Relaxed structures from a DFT study of (benzene)(1,3-cyclohexadiene)ruthenium adsorbed on TiN(111), with a full layer of O in the places of the next N

They can include metastable forms and reference structures, such as a clean host or a free molecule. Learned potentials proposed many of the starting structures, and made any amorphous part.

A slab (C12H14N36O24RuTi48), relaxed in r2SCAN+rVV10 with the first 48 atoms held:
135
Lattice="10.3475 0 0 -5.1737 8.9612 0 0 0 30" pbc="T T F"
O 1.725 0 5
O 6.898 0 5
O -0.862 1.494 5
O 4.311 1.494 5
O 1.725 2.987 5
O 6.898 2.987 5
O -0.862 4.481 5
O 4.311 4.481 5
O -3.449 5.974 5
O 1.725 5.974 5
O -0.862 7.468 5
O 4.311 7.468 5
Ti 3.449 0 5.95
Ti 8.623 0 5.95
Ti 0.862 1.494 5.95
Ti 6.036 1.494 5.95
Ti -1.725 2.987 5.95
Ti 3.449 2.987 5.95
Ti 0.862 4.481 5.95
Ti 6.036 4.481 5.95
Ti -1.725 5.974 5.95
Ti 3.449 5.974 5.95
Ti -4.311 7.468 5.95
Ti 0.862 7.468 5.95
N 0 0 7.17
N 5.174 0 7.17
N 2.587 1.494 7.17
N 7.761 1.494 7.17
N 0 2.987 7.17
N 5.174 2.987 7.17
N -2.587 4.481 7.17
N 2.587 4.481 7.17
N 0 5.974 7.17
N 5.174 5.974 7.17
N -2.587 7.468 7.17
N 2.587 7.468 7.17
Ti 1.725 0 8.389
Ti 6.898 0 8.389
Ti -0.862 1.494 8.389
Ti 4.311 1.494 8.389
Ti 1.725 2.987 8.389
Ti 6.898 2.987 8.389
Ti -0.862 4.481 8.389
Ti 4.311 4.481 8.389
Ti -3.449 5.974 8.389
Ti 1.725 5.974 8.389
Ti -0.862 7.468 8.389
Ti 4.311 7.468 8.389
N 8.629 0.002 9.614
N 0.861 1.488 9.617
N 6.038 1.496 9.619
N -1.716 2.974 9.596
N 3.457 3.001 9.595
N 0.862 4.482 9.618
N 6.036 4.486 9.614
N -1.726 5.979 9.614
N 3.454 5.977 9.614
N -4.311 7.47 9.605
N 0.847 7.469 9.595
N -1.729 8.958 9.616
Ti 2.61 1.534 10.783
Ti 7.784 1.495 10.841
Ti -0.009 2.968 10.832
Ti 5.162 3.011 10.831
Ti -2.564 4.443 10.783
Ti 2.611 4.483 10.829
Ti -0.009 5.995 10.837
Ti 2.543 7.472 10.783
Ti -0.012 8.945 10.829
Ti 5.202 6.023 10.877
Ti -2.637 7.471 10.876
Ti -5.146 8.919 10.879
N 1.75 0.049 12.016
N -3.418 5.928 12.009
N 4.258 7.476 12.011
N -0.864 1.498 12.064
N 4.311 1.507 12.059
N 1.735 2.993 12.061
N 6.909 2.984 12.062
N -0.862 4.471 12.065
N 4.312 4.479 12.055
N 1.715 5.981 12.057
N -0.858 7.469 12.058
N 1.717 8.959 12.065
Ti 3.414 0.006 13.197
Ti 0.882 1.465 13.208
Ti 6.063 4.521 13.199
Ti -1.762 5.981 13.207
Ti 3.47 6.013 13.181
Ti 3.475 8.935 13.216
Ti 6.045 1.504 13.33
Ti 0.865 4.498 13.333
Ti -1.717 3.007 13.372
Ti 3.45 2.994 13.365
Ti 0.868 7.487 13.357
O 5.174 0.002 14.239
O 7.756 1.502 14.239
O 0 2.994 14.239
O 5.165 2.99 14.247
O 2.591 4.48 14.245
O 0.006 5.979 14.24
O 2.589 1.497 14.251
O 7.756 4.483 14.252
O 5.185 5.996 14.34
O 2.586 7.463 14.252
O -2.598 7.462 14.356
O 5.172 8.957 14.398
Ti -4.308 7.47 14.963
H 2.068 0.354 15.946
H 3.413 6.73 15.994
H 4.901 4.724 16.337
H -1.75 7.181 16.575
C 3.914 6.564 16.942
C -3.13 8.863 16.937
C 4.742 5.427 17.144
C -2.321 7.738 17.307
H 0.519 1.176 17.714
Ru 5.937 7.331 17.748
H 3.125 8.381 17.796
C 1.275 0.452 18.005
C 3.72 7.497 17.98
C 5.362 5.237 18.39
H 6.032 4.401 18.535
C -2.435 7.374 18.67
H -2.018 6.407 18.944
H 2.546 1.575 19.304
C 4.29 7.262 19.263
C 1.916 0.679 19.356
C 5.103 6.135 19.462
C -2.437 8.413 19.77
H -1.4 8.689 19.999
H 1.141 0.894 20.096
H 4.144 7.976 20.062
H 5.595 5.989 20.415
H -2.839 7.967 20.684

A slab (C12H14N36O24RuTi48), relaxed in r2SCAN+rVV10 with the first 48 atoms held:
135
Lattice="10.3475 0 0 -5.1737 8.9612 0 0 0 30" pbc="T T F"
O 1.725 0 5
O 6.898 0 5
O -0.862 1.494 5
O 4.311 1.494 5
O 1.725 2.987 5
O 6.898 2.987 5
O -0.862 4.481 5
O 4.311 4.481 5
O -3.449 5.974 5
O 1.725 5.974 5
O -0.862 7.468 5
O 4.311 7.468 5
Ti 3.449 0 5.95
Ti 8.623 0 5.95
Ti 0.862 1.494 5.95
Ti 6.036 1.494 5.95
Ti -1.725 2.987 5.95
Ti 3.449 2.987 5.95
Ti 0.862 4.481 5.95
Ti 6.036 4.481 5.95
Ti -1.725 5.974 5.95
Ti 3.449 5.974 5.95
Ti -4.311 7.468 5.95
Ti 0.862 7.468 5.95
N 0 0 7.17
N 5.174 0 7.17
N 2.587 1.494 7.17
N 7.761 1.494 7.17
N 0 2.987 7.17
N 5.174 2.987 7.17
N -2.587 4.481 7.17
N 2.587 4.481 7.17
N 0 5.974 7.17
N 5.174 5.974 7.17
N -2.587 7.468 7.17
N 2.587 7.468 7.17
Ti 1.725 0 8.389
Ti 6.898 0 8.389
Ti -0.862 1.494 8.389
Ti 4.311 1.494 8.389
Ti 1.725 2.987 8.389
Ti 6.898 2.987 8.389
Ti -0.862 4.481 8.389
Ti 4.311 4.481 8.389
Ti -3.449 5.974 8.389
Ti 1.725 5.974 8.389
Ti -0.862 7.468 8.389
Ti 4.311 7.468 8.389
N 3.451 0.001 9.609
N 8.623 0.001 9.608
N 0.864 1.495 9.609
N 6.037 1.495 9.611
N -1.724 2.989 9.61
N 3.45 2.988 9.611
N 0.863 4.482 9.609
N 6.036 4.482 9.61
N -1.724 5.976 9.611
N 3.449 5.975 9.61
N -4.311 7.469 9.609
N 0.863 7.469 9.611
Ti 0 0.002 10.821
Ti 5.174 0.002 10.824
Ti 2.589 1.494 10.821
Ti 7.764 1.494 10.822
Ti 0.001 2.99 10.821
Ti 5.176 2.99 10.822
Ti -2.587 4.482 10.821
Ti 2.586 4.481 10.821
Ti 0.002 5.975 10.823
Ti 5.175 5.975 10.821
Ti -2.585 7.472 10.822
Ti 2.589 7.471 10.822
N 1.729 0.001 12.056
N 6.898 0.002 12.06
N -0.863 1.496 12.055
N 4.312 1.495 12.061
N 1.727 2.992 12.057
N 6.898 2.99 12.06
N -0.86 4.484 12.06
N 4.313 4.481 12.06
N -3.447 5.974 12.059
N 1.724 5.975 12.061
N -0.861 7.47 12.061
N 4.312 7.469 12.056
Ti 3.453 0.012 13.305
Ti 8.63 0.012 13.291
Ti 0.864 1.5 13.273
Ti 6.045 1.504 13.301
Ti -1.716 2.998 13.29
Ti 3.455 2.995 13.299
Ti 0.867 4.488 13.31
Ti 6.043 4.493 13.311
Ti -1.72 5.986 13.301
Ti 3.454 5.983 13.295
Ti -4.309 7.483 13.286
Ti 0.869 7.48 13.303
O 0 0.002 14.237
O 5.173 0 14.237
O 2.585 1.495 14.239
O 7.766 1.494 14.241
O 0.002 2.985 14.237
O 5.174 2.989 14.236
O -2.587 4.481 14.236
O 2.586 4.48 14.237
O 0 5.973 14.236
O 5.175 5.973 14.23
O -2.588 7.469 14.238
O 2.588 7.468 14.234
H 4.145 7.567 16.13
H 1.348 1.712 16.317
H 9.201 1.696 16.351
H -3.737 7.242 16.468
C 4.494 7.275 17.112
C -0.595 1.686 17.282
C 0.818 1.689 17.26
C 5.9 7.13 17.279
H 3.415 5.458 17.43
C 3.526 6.438 17.916
H 2.538 6.904 17.88
Ru -5.074 8.85 18.389
H 2.621 1.536 18.455
C 1.539 1.582 18.474
H 7.97 1.615 18.523
C 9.051 1.633 18.516
C -4.013 7.011 18.631
H -2.959 7.018 18.884
C 4.003 6.283 19.37
H 4.163 5.224 19.614
C 5.291 7.048 19.605
C -0.571 1.541 19.725
C 0.847 1.524 19.708
H 3.241 6.644 20.064
H 1.396 1.417 20.634
H 5.599 7.133 20.644
H 9.25 1.448 20.666

A slab (C12H14N36O24RuTi48), relaxed in r2SCAN+rVV10 with the first 48 atoms held:
135
Lattice="10.3475 0 0 -5.1737 8.9612 0 0 0 30" pbc="T T F"
O 1.725 0 5
O 6.898 0 5
O -0.862 1.494 5
O 4.311 1.494 5
O 1.725 2.987 5
O 6.898 2.987 5
O -0.862 4.481 5
O 4.311 4.481 5
O -3.449 5.974 5
O 1.725 5.974 5
O -0.862 7.468 5
O 4.311 7.468 5
Ti 3.449 0 5.95
Ti 8.623 0 5.95
Ti 0.862 1.494 5.95
Ti 6.036 1.494 5.95
Ti -1.725 2.987 5.95
Ti 3.449 2.987 5.95
Ti 0.862 4.481 5.95
Ti 6.036 4.481 5.95
Ti -1.725 5.974 5.95
Ti 3.449 5.974 5.95
Ti -4.311 7.468 5.95
Ti 0.862 7.468 5.95
N 0 0 7.17
N 5.174 0 7.17
N 2.587 1.494 7.17
N 7.761 1.494 7.17
N 0 2.987 7.17
N 5.174 2.987 7.17
N -2.587 4.481 7.17
N 2.587 4.481 7.17
N 0 5.974 7.17
N 5.174 5.974 7.17
N -2.587 7.468 7.17
N 2.587 7.468 7.17
Ti 1.725 0 8.389
Ti 6.898 0 8.389
Ti -0.862 1.494 8.389
Ti 4.311 1.494 8.389
Ti 1.725 2.987 8.389
Ti 6.898 2.987 8.389
Ti -0.862 4.481 8.389
Ti 4.311 4.481 8.389
Ti -3.449 5.974 8.389
Ti 1.725 5.974 8.389
Ti -0.862 7.468 8.389
Ti 4.311 7.468 8.389
N 8.632 0.014 9.595
N 0.862 1.499 9.615
N 6.036 1.497 9.618
N -1.72 2.99 9.614
N 3.447 2.992 9.615
N 0.864 4.481 9.605
N 6.019 4.481 9.596
N -1.72 5.975 9.613
N 3.445 5.97 9.616
N -4.31 7.469 9.618
N 0.862 7.462 9.615
N -1.717 8.95 9.595
Ti -0.009 0.023 10.832
Ti 2.61 1.457 10.787
Ti 7.786 1.494 10.831
Ti 5.162 3.008 10.842
Ti 7.716 4.482 10.782
Ti 5.161 5.955 10.833
Ti -2.564 7.471 10.837
Ti 2.612 7.507 10.78
Ti -0.01 8.944 10.826
Ti 0.027 3.035 10.88
Ti 2.536 4.485 10.88
Ti 0.028 5.931 10.871
N 1.755 2.945 12.015
N -0.919 4.483 12.007
N 1.756 6.02 12.012
N 6.91 0.008 12.055
N 4.313 1.486 12.067
N 9.483 1.494 12.058
N 6.889 2.995 12.062
N 4.315 4.483 12.065
N 6.889 5.97 12.064
N -0.865 7.473 12.053
N 4.31 7.479 12.061
N -3.439 8.957 12.062
Ti 0.884 1.531 13.196
Ti -1.707 3.027 13.201
Ti 3.411 3 13.213
Ti -1.701 5.942 13.199
Ti 3.414 5.98 13.214
Ti 0.885 7.441 13.181
Ti 6.034 1.507 13.333
Ti -4.293 7.48 13.33
Ti 3.459 0.02 13.357
Ti 8.63 0.008 13.367
Ti 6.048 4.498 13.373
O 7.759 1.484 14.242
O 5.182 2.988 14.239
O 5.18 5.978 14.24
O -2.578 7.47 14.245
O 0.002 8.954 14.242
O 5.167 8.957 14.242
O 2.584 1.495 14.254
O 0.001 3.006 14.347
O -2.583 4.481 14.251
O 0.012 5.958 14.336
O 2.584 7.475 14.251
O 2.582 4.488 14.401
Ti 0.858 4.482 14.962
H 1.843 2.515 15.963
H 1.509 7.121 16.014
H -0.981 6.836 16.3
H -0.699 2.402 16.531
C 1.439 2.758 16.946
C 1.093 6.767 16.952
C -0.31 6.619 17.121
C 0.052 2.616 17.28
Ru 0.73 4.63 17.745
H 3.284 3.441 17.774
H 3.04 6.542 17.855
C 2.271 3.145 18.037
C 1.972 6.467 18.012
C -0.814 6.171 18.353
H -1.877 6.008 18.471
C -0.242 2.893 18.638
H -1.294 3.013 18.885
H 2.574 1.475 19.334
C 1.453 6.088 19.281
C 2.113 2.469 19.381
C 0.067 5.945 19.447
C 0.63 2.373 19.758
H 0.344 1.336 19.979
H 2.67 3.027 20.138
H 2.126 5.856 20.096
H -0.329 5.588 20.389
H 0.424 2.943 20.668

A slab (C12H14N36O24RuTi48), relaxed in r2SCAN+rVV10 with the first 48 atoms held:
135
Lattice="10.3475 0 0 -5.1737 8.9612 0 0 0 30" pbc="T T F"
O 1.725 0 5
O 6.898 0 5
O -0.862 1.494 5
O 4.311 1.494 5
O 1.725 2.987 5
O 6.898 2.987 5
O -0.862 4.481 5
O 4.311 4.481 5
O -3.449 5.974 5
O 1.725 5.974 5
O -0.862 7.468 5
O 4.311 7.468 5
Ti 3.449 0 5.95
Ti 8.623 0 5.95
Ti 0.862 1.494 5.95
Ti 6.036 1.494 5.95
Ti -1.725 2.987 5.95
Ti 3.449 2.987 5.95
Ti 0.862 4.481 5.95
Ti 6.036 4.481 5.95
Ti -1.725 5.974 5.95
Ti 3.449 5.974 5.95
Ti -4.311 7.468 5.95
Ti 0.862 7.468 5.95
N 0 0 7.17
N 5.174 0 7.17
N 2.587 1.494 7.17
N 7.761 1.494 7.17
N 0 2.987 7.17
N 5.174 2.987 7.17
N -2.587 4.481 7.17
N 2.587 4.481 7.17
N 0 5.974 7.17
N 5.174 5.974 7.17
N -2.587 7.468 7.17
N 2.587 7.468 7.17
Ti 1.725 0 8.389
Ti 6.898 0 8.389
Ti -0.862 1.494 8.389
Ti 4.311 1.494 8.389
Ti 1.725 2.987 8.389
Ti 6.898 2.987 8.389
Ti -0.862 4.481 8.389
Ti 4.311 4.481 8.389
Ti -3.449 5.974 8.389
Ti 1.725 5.974 8.389
Ti -0.862 7.468 8.389
Ti 4.311 7.468 8.389
N 3.45 0.001 9.61
N 8.624 0.001 9.61
N 0.863 1.494 9.61
N 6.036 1.495 9.61
N -1.724 2.989 9.61
N 3.45 2.989 9.61
N 0.863 4.482 9.61
N 6.036 4.482 9.61
N -1.724 5.976 9.61
N 3.45 5.976 9.609
N -4.311 7.468 9.61
N 0.863 7.47 9.61
Ti 0.001 0.001 10.821
Ti 5.175 0.003 10.824
Ti 2.589 1.495 10.821
Ti 7.761 1.495 10.821
Ti 0.001 2.989 10.82
Ti 5.176 2.989 10.822
Ti -2.587 4.484 10.821
Ti 2.589 4.484 10.821
Ti 0 5.978 10.821
Ti 5.174 5.976 10.823
Ti -2.586 7.47 10.822
Ti 2.588 7.469 10.822
N 1.726 0.002 12.06
N 6.899 0.002 12.06
N -0.862 1.494 12.056
N 4.313 1.495 12.06
N 1.727 2.989 12.056
N 6.899 2.989 12.059
N -0.862 4.484 12.056
N 4.313 4.483 12.06
N -3.448 5.976 12.06
N 1.726 5.977 12.059
N -0.861 7.47 12.06
N 4.313 7.469 12.06
Ti 3.457 0.009 13.299
Ti 8.629 0.011 13.295
Ti 0.87 1.502 13.298
Ti 6.041 1.504 13.301
Ti -1.721 2.998 13.293
Ti 3.456 2.998 13.295
Ti 0.87 4.494 13.294
Ti 6.041 4.492 13.299
Ti -1.718 5.985 13.298
Ti 3.456 5.986 13.301
Ti -4.305 7.477 13.299
Ti 0.869 7.48 13.299
O 0.001 0.001 14.237
O 5.174 0.001 14.238
O 2.587 1.494 14.237
O 7.761 1.494 14.237
O 0 2.989 14.208
O 5.174 2.988 14.239
O -2.586 4.481 14.238
O 2.587 4.482 14.237
O 0.001 5.974 14.238
O 5.174 5.975 14.238
O -2.586 7.468 14.239
O 2.587 7.468 14.239
H 9.22 0.759 17.022
H 1.369 0.896 17
C -0.641 1.726 17.009
C 0.774 1.799 17.004
H 7.843 2.833 17.012
C -1.424 2.902 17.005
C 1.397 3.07 17.033
C 0.624 4.252 17.03
H 2.477 3.137 17.064
C -0.789 4.166 17.052
H -1.386 5.07 17.076
H 1.111 5.218 17.056
Ru -0.015 2.959 18.751
H 8.579 1.262 20.208
H 2.181 3.932 20.274
C -0.894 1.876 20.408
C 1.281 3.347 20.444
C -1.12 3.279 20.548
H -2.104 3.732 20.512
H 0.008 5.159 20.546
C 0.061 4.077 20.567
H 0.416 0.222 20.733
H 2.322 1.511 20.771
C 0.211 1.194 21.187
C 1.484 2.056 21.209
H -0.136 0.988 22.208
H 1.777 2.288 22.242

A slab (C12H14N36O24RuTi48), relaxed in rev-vdW-DF2 with the first 48 atoms held:
135
Lattice="10.362 0 0 -5.181 8.9737 0 0 0 30.042" pbc="T T F"
O 1.727 0 5.007
O 6.908 0 5.007
O -0.863 1.496 5.007
O 4.317 1.496 5.007
O 1.727 2.991 5.007
O 6.908 2.991 5.007
O -0.863 4.487 5.007
O 4.317 4.487 5.007
O -3.454 5.982 5.007
O 1.727 5.982 5.007
O -0.863 7.479 5.007
O 4.317 7.479 5.007
Ti 3.454 0 5.958
Ti 8.635 0 5.958
Ti 0.863 1.496 5.958
Ti 6.045 1.496 5.958
Ti -1.727 2.991 5.958
Ti 3.454 2.991 5.958
Ti 0.863 4.487 5.958
Ti 6.045 4.487 5.958
Ti -1.727 5.982 5.958
Ti 3.454 5.982 5.958
Ti -4.317 7.479 5.958
Ti 0.863 7.479 5.958
N 0 0 7.18
N 5.181 0 7.18
N 2.591 1.496 7.18
N 7.772 1.496 7.18
N 0 2.991 7.18
N 5.181 2.991 7.18
N -2.591 4.487 7.18
N 2.591 4.487 7.18
N 0 5.982 7.18
N 5.181 5.982 7.18
N -2.591 7.479 7.18
N 2.591 7.479 7.18
Ti 1.727 0 8.401
Ti 6.908 0 8.401
Ti -0.863 1.496 8.401
Ti 4.317 1.496 8.401
Ti 1.727 2.991 8.401
Ti 6.908 2.991 8.401
Ti -0.863 4.487 8.401
Ti 4.317 4.487 8.401
Ti -3.454 5.982 8.401
Ti 1.727 5.982 8.401
Ti -0.863 7.479 8.401
Ti 4.317 7.479 8.401
N 8.641 0.002 9.627
N 0.863 1.49 9.629
N 6.046 1.498 9.631
N -1.718 2.978 9.61
N 3.462 3.005 9.608
N 0.864 4.488 9.63
N 6.044 4.493 9.627
N -1.729 5.988 9.627
N 3.459 5.986 9.627
N -4.316 7.481 9.619
N 0.849 7.48 9.608
N -1.731 8.971 9.628
Ti 2.612 1.535 10.8
Ti -0.008 2.975 10.848
Ti 5.171 3.012 10.846
Ti -2.568 4.452 10.799
Ti 2.612 4.489 10.844
Ti 2.549 7.482 10.799
Ti -0.009 8.96 10.844
Ti 7.793 1.498 10.854
Ti -0.007 6.002 10.851
Ti 5.208 6.028 10.888
Ti -2.636 7.481 10.886
Ti -5.155 8.935 10.89
N 1.75 0.044 12.033
N -3.425 5.941 12.027
N 4.27 7.486 12.029
N -0.865 1.5 12.078
N 4.318 1.509 12.073
N 1.736 2.997 12.076
N 6.918 2.989 12.077
N -0.862 4.478 12.079
N 4.319 4.486 12.07
N 1.718 5.989 12.072
N -0.859 7.479 12.072
N 1.721 8.972 12.08
Ti 3.42 0.009 13.213
Ti 0.886 1.469 13.225
Ti 6.073 4.524 13.218
Ti -1.763 5.985 13.223
Ti 3.472 6.022 13.2
Ti 3.476 8.947 13.232
Ti 6.053 1.505 13.349
Ti -1.719 3.007 13.386
Ti 3.457 3 13.377
Ti 0.867 4.503 13.351
Ti 0.866 7.495 13.37
O 5.181 0.001 14.267
O 2.593 1.497 14.275
O 7.769 1.502 14.267
O 0.001 2.997 14.266
O 5.174 2.995 14.274
O 2.596 4.487 14.271
O 7.768 4.49 14.277
O 0.004 5.987 14.267
O 2.591 7.474 14.276
O 5.193 6.004 14.369
O -2.602 7.473 14.378
O 5.18 8.971 14.422
Ti -4.313 7.481 14.996
H 2.135 0.375 15.991
H 3.424 6.815 16.034
H 4.87 4.766 16.415
H -1.729 7.165 16.599
C 3.925 6.651 16.992
C -3.069 8.888 16.987
C 4.724 5.492 17.216
C -2.287 7.735 17.342
H 0.617 1.228 17.789
Ru 5.969 7.377 17.801
H 3.178 8.514 17.816
C 3.754 7.611 18.018
C 1.365 0.478 18.069
C 5.342 5.308 18.471
H 5.995 4.45 18.633
C -2.401 7.362 18.709
H -2.006 6.376 18.976
C 4.313 7.379 19.311
C 2.019 0.675 19.422
H 2.668 1.569 19.378
C 5.099 6.231 19.534
C -2.357 8.399 19.816
H -1.302 8.654 20.024
H 4.181 8.115 20.105
H 1.247 0.897 20.177
H 5.586 6.085 20.498
H -2.751 7.956 20.745

A slab (C12H14N36O24RuTi48), relaxed in vdW-DF2 with the first 48 atoms held:
135
Lattice="10.6041 0 0 -5.3021 9.1834 0 0 0 30.744" pbc="T T F"
O 1.768 0 5.124
O 7.069 0 5.124
O -0.883 1.531 5.124
O 4.418 1.531 5.124
O 1.768 3.061 5.124
O 7.069 3.061 5.124
O -0.883 4.592 5.124
O 4.418 4.592 5.124
O -3.535 6.122 5.124
O 1.768 6.122 5.124
O -0.883 7.653 5.124
O 4.418 7.653 5.124
Ti 3.534 0 6.098
Ti 8.837 0 6.098
Ti 0.883 1.531 6.098
Ti 6.186 1.531 6.098
Ti -1.768 3.061 6.098
Ti 3.534 3.061 6.098
Ti 0.883 4.592 6.098
Ti 6.186 4.592 6.098
Ti -1.768 6.122 6.098
Ti 3.534 6.122 6.098
Ti -4.418 7.653 6.098
Ti 0.883 7.653 6.098
N 0 0 7.348
N 5.302 0 7.348
N 2.651 1.531 7.348
N 7.953 1.531 7.348
N 0 3.061 7.348
N 5.302 3.061 7.348
N -2.651 4.592 7.348
N 2.651 4.592 7.348
N 0 6.122 7.348
N 5.302 6.122 7.348
N -2.651 7.653 7.348
N 2.651 7.653 7.348
Ti 1.768 0 8.597
Ti 7.069 0 8.597
Ti -0.883 1.531 8.597
Ti 4.418 1.531 8.597
Ti 1.768 3.061 8.597
Ti 7.069 3.061 8.597
Ti -0.883 4.592 8.597
Ti 4.418 4.592 8.597
Ti -3.535 6.122 8.597
Ti 1.768 6.122 8.597
Ti -0.883 7.653 8.597
Ti 4.418 7.653 8.597
N -1.759 3.049 9.828
N 3.542 3.074 9.825
N -4.417 7.655 9.837
N 0.869 7.655 9.826
N 8.84 0.002 9.852
N 0.883 1.528 9.853
N 6.187 1.532 9.859
N 0.883 4.592 9.858
N 6.186 4.595 9.851
N -1.768 6.125 9.851
N 3.537 6.125 9.851
N -1.77 9.182 9.852
Ti 7.984 1.541 11.109
Ti 2.681 1.584 11.059
Ti -0.02 3.039 11.101
Ti 5.278 3.085 11.098
Ti -2.622 4.542 11.057
Ti 2.682 4.584 11.095
Ti -0.004 6.155 11.105
Ti 5.341 6.186 11.149
Ti 2.594 7.656 11.056
Ti -0.009 9.156 11.097
Ti -2.719 7.655 11.15
Ti -5.266 9.125 11.154
N 1.797 0.056 12.3
N 4.419 4.59 12.349
N -3.5 6.069 12.294
N 4.357 7.66 12.295
N -0.885 1.535 12.359
N 4.414 1.546 12.353
N 1.781 3.065 12.355
N 7.083 3.06 12.355
N -0.888 4.579 12.36
N 1.759 6.133 12.35
N -0.879 7.654 12.353
N 1.759 9.175 12.361
Ti 0.899 1.489 13.521
Ti 6.208 4.639 13.511
Ti -1.81 6.137 13.52
Ti 3.563 6.162 13.493
Ti -1.81 9.181 13.51
Ti 3.571 9.155 13.53
Ti 6.192 1.542 13.619
Ti 0.887 4.607 13.621
Ti -1.762 3.079 13.79
Ti 3.531 3.061 13.775
Ti 0.891 7.672 13.772
O 2.656 1.539 14.594
O 7.954 1.55 14.579
O -0.012 3.069 14.581
O 5.281 3.066 14.587
O 2.662 4.581 14.584
O 7.953 4.588 14.595
O 0.015 6.138 14.579
O 2.644 7.647 14.596
O 0.008 9.175 14.582
O 5.318 6.152 14.685
O -2.673 7.649 14.704
O 5.309 9.165 14.736
Ti -4.415 7.648 15.32
H 2.131 0.442 16.452
H 3.427 6.831 16.49
H 4.92 4.818 16.742
H -1.763 7.524 16.996
C 3.955 6.651 17.417
C -3.178 9.159 17.43
C 4.793 5.505 17.566
C -2.345 8.031 17.753
H 0.556 1.194 18.245
Ru 6.121 7.514 18.162
H 3.163 8.43 18.359
C 1.321 0.468 18.508
C 3.787 7.557 18.489
C 5.462 5.287 18.787
H 6.125 4.439 18.895
C -2.442 7.583 19.099
H -1.992 6.62 19.327
C 4.408 7.294 19.75
C 1.923 0.62 19.904
H 2.518 1.542 19.936
C 5.244 6.168 19.891
C -2.5 8.572 20.262
H -1.478 8.886 20.511
H 1.122 0.747 20.638
H 4.266 7.976 20.577
H 5.756 5.99 20.828
H -2.888 8.066 21.151
